Relaxed surfaces of SrO2 (P1)

Miller indices refer to the conventional cell with roughly a = 3.8 Å, b = 3.8 Å, c = 10.9 Å, alpha = 93.1°, beta = 94.0°, gamma = 118.9°. A slab's termination, or an adsorbate's site, needn't be the most stable one. Unless it was free, the lattice is the bulk crystal's, which may come from another functional.

A (001) slab (6 O and 3 Sr atoms), relaxed in r2SCAN with the first 3 atoms held:
9
Lattice="3.7986 0 0 -1.8344 3.3291 0 0 0 25.5722" pbc="T T F"
O 1.166 2.263 11.375
Sr 1.14 0.035 12.823
O 3.056 1.143 14.255
O 2.119 2.816 8.192
O 1.196 0.071 8.773
Sr 3.017 1.151 9.924
Sr 1.179 2.253 15.719
O 1.186 0.005 16.856
O 0.149 0.617 17.42

A (011) slab (24 O and 12 Sr atoms), relaxed in r2SCAN with the first 12 atoms held:
36
Lattice="3.7986 0 0 -1.0869 11.6437 0 0 0 28.5377" pbc="T T F"
Sr 0.156 8.704 12.277
Sr 0.13 2.525 12.417
Sr 2.017 5.619 12.357
O 2.1 1.912 13.831
O 0.596 0.129 13.864
O 0.134 4.715 13.926
O 2.044 7.804 13.87
O 0.253 10.566 13.861
O 1.282 1.113 14.677
Sr 0.183 6.882 15.438
Sr 2.12 9.966 15.357
Sr 2.094 3.788 15.498
O 0.489 9.599 7.693
O 0.365 8.326 8.012
O 1.611 1.094 8.308
O 3.059 4.833 8.532
Sr 2.419 11.316 8.459
Sr 1.194 3.415 8.934
Sr 2.293 6.946 9.183
O 0.852 10.081 10.281
O 2.046 9.568 10.48
O 2.267 0.252 10.809
O 0.285 6.79 10.908
O 3.496 0.163 11.08
O 1.993 3.449 11.227
O 2.091 5.854 16.838
O 0.184 8.872 16.82
O 0.231 3.083 16.995
O 2.069 11.313 17.415
Sr 1.244 1.059 18.164
O 3.197 2.826 18.186
Sr 2.078 8.861 18.315
Sr 0.176 5.182 18.464
O 2.07 11.253 18.911
O 2.089 6.752 19.533
O 2.074 5.528 20.116

A (-112) slab (48 O and 24 Sr atoms), relaxed in r2SCAN with the first 30 atoms held:
72
Lattice="7.7308 0 0 -1.3197 12.558 0 0 0 26.6277" pbc="T T F"
O 0.605 5.828 11.631
O 4.47 5.828 11.631
O 0.586 7.234 11.808
O 4.452 7.234 11.808
O 1.922 5.321 11.956
O 5.787 5.321 11.956
Sr 2.531 8.721 12.106
Sr 6.397 8.721 12.106
O 0.601 10.493 12.269
O 4.467 10.493 12.269
Sr 2.534 12.305 12.477
Sr 6.4 12.305 12.477
O 1.917 1.534 12.674
O 5.782 1.534 12.674
Sr -0.003 3.361 12.895
Sr 3.862 3.361 12.895
O 1.925 4.898 13.314
O 5.79 4.898 13.314
O 2.535 7.508 14.438
O 6.4 7.508 14.438
O 2.517 8.915 14.615
O 6.382 8.915 14.615
O -0.013 7.001 14.763
O 3.852 7.001 14.763
Sr 0.596 10.401 14.913
Sr 4.462 10.401 14.913
O 2.532 12.174 15.076
O 6.397 12.174 15.076
Sr 1.919 1.428 15.284
Sr 5.784 1.428 15.284
O 3.411 4.815 8.289
O 7.202 4.811 8.259
O 2.242 12.437 8.74
O -0.056 3.16 8.99
O 3.806 3.155 9.016
O 2.595 5.463 9.09
O 6.477 5.452 9.139
Sr 0.683 7.055 9.352
Sr 4.525 7.058 9.354
O 2.569 8.81 9.626
O 6.413 8.843 9.608
Sr 4.486 10.647 9.725
Sr 0.576 10.666 9.707
Sr 1.881 1.646 9.897
Sr 5.799 1.698 9.958
O 6.343 12.439 9.996
O 2.52 12.421 10.188
O -0.087 3.263 10.348
O 3.76 3.199 10.377
O -0.004 3.18 15.391
O 3.863 3.261 15.48
Sr 1.965 5.095 15.718
Sr 5.825 5.071 15.685
O 0.01 6.657 16.152
O 3.906 6.71 16.175
O 3.317 9.952 16.994
O 4.576 10.443 17.575
O 1.871 1.08 17.688
O 5.802 1.171 17.711
O 0.652 9.016 17.727
O 0.553 10.405 17.689
Sr 6.356 12.048 17.661
Sr 2.56 12.127 17.663
Sr 0.035 2.901 17.918
Sr 3.901 3.251 18.006
O 6.006 4.576 18.014
O 1.763 4.628 18.069
Sr 3.907 8.073 18.224
Sr -0.031 6.307 18.59
O 1.438 8.569 18.757
O 6.118 8.104 19.327
O 5.555 6.949 19.785

A (-112) slab (48 O and 24 Sr atoms), relaxed in r2SCAN with the first 30 atoms held:
72
Lattice="7.7308 0 0 -1.3197 12.558 0 0 0 26.6277" pbc="T T F"
O 0.605 5.828 11.631
O 4.47 5.828 11.631
O 0.586 7.234 11.808
O 4.452 7.234 11.808
O 1.922 5.321 11.956
O 5.787 5.321 11.956
Sr 2.531 8.721 12.106
Sr 6.397 8.721 12.106
O 0.601 10.493 12.269
O 4.467 10.493 12.269
Sr 2.534 12.305 12.477
Sr 6.4 12.305 12.477
O 1.917 1.534 12.674
O 5.782 1.534 12.674
Sr -0.003 3.361 12.895
Sr 3.862 3.361 12.895
O 1.925 4.898 13.314
O 5.79 4.898 13.314
O 2.535 7.508 14.438
O 6.4 7.508 14.438
O 2.517 8.915 14.615
O 6.382 8.915 14.615
O -0.013 7.001 14.763
O 3.852 7.001 14.763
Sr 0.596 10.401 14.913
Sr 4.462 10.401 14.913
O 2.532 12.174 15.076
O 6.397 12.174 15.076
Sr 1.919 1.428 15.284
Sr 5.784 1.428 15.284
O 3.408 4.812 8.289
O 7.182 4.805 8.258
O 2.247 12.436 8.74
O -0.058 3.154 8.984
O 3.805 3.156 9.012
O 2.596 5.46 9.095
O 6.482 5.441 9.162
Sr 0.685 7.053 9.353
Sr 4.524 7.056 9.354
O 2.568 8.808 9.625
O 6.412 8.841 9.606
Sr 4.486 10.646 9.725
Sr 0.574 10.664 9.708
Sr 1.882 1.644 9.896
Sr 5.798 1.696 9.958
O 6.343 12.437 9.995
O 2.518 12.42 10.188
O -0.089 3.266 10.34
O 3.759 3.2 10.374
O -0.004 3.18 15.389
O 3.859 3.26 15.478
Sr 1.957 5.096 15.719
Sr 5.82 5.068 15.683
O 0.005 6.653 16.152
O 3.902 6.705 16.173
O 3.328 9.954 17.003
O 4.586 10.435 17.584
O 1.879 1.093 17.69
O 5.807 1.169 17.709
O 0.655 9.041 17.677
O 0.569 10.436 17.671
Sr 6.361 12.05 17.661
Sr 2.564 12.131 17.663
Sr 0.033 2.903 17.919
Sr 3.889 3.253 18.006
O 5.997 4.568 18.008
O 1.754 4.638 18.071
Sr 3.862 8.05 18.226
Sr -0.056 6.31 18.59
O 1.406 8.559 18.722
O 6.047 8.055 19.353
O 5.494 6.889 19.8

A (01-1) slab (24 O and 12 Sr atoms), relaxed in r2SCAN with the first 15 atoms held:
36
Lattice="3.7986 0 0 -1.2168 11.0054 0 0 0 27.6809" pbc="T T F"
O 1.214 7.531 11.637
Sr 0.748 10.326 11.78
Sr 0.026 5.198 11.863
O 2.717 9.026 12.608
O 1.914 3.56 12.68
O 1.899 7.891 12.861
Sr 0.053 1.918 13.462
O 0.123 5.854 14.218
O 1.969 0.29 14.256
O -0.62 6.852 14.896
Sr 2.712 9.648 15.039
Sr 1.99 4.519 15.122
O 0.079 2.882 15.939
O 0.883 8.348 15.867
O 0.065 7.212 16.121
O -0.072 6.603 7.092
O 0.527 7.741 7.334
O 1.937 1.143 8.328
Sr -1.179 10.914 8.501
Sr 1.81 5.732 8.643
O 0.145 8.155 8.981
O 0.725 9.291 9.316
O -0.072 4.387 9.591
Sr 1.925 2.577 10.185
O 1.984 6.582 10.923
O 0.034 0.865 11.073
Sr 1.936 1.187 16.598
O 2.564 10.617 17.252
O 2.031 5.336 17.461
Sr 2.265 7.976 18.109
Sr 0.117 3.854 18.392
O 1.888 1.999 18.945
O 1.993 5.571 18.901
O 0.457 9.383 19.222
Sr -0.013 0.423 19.457
O -0.548 9.085 20.123
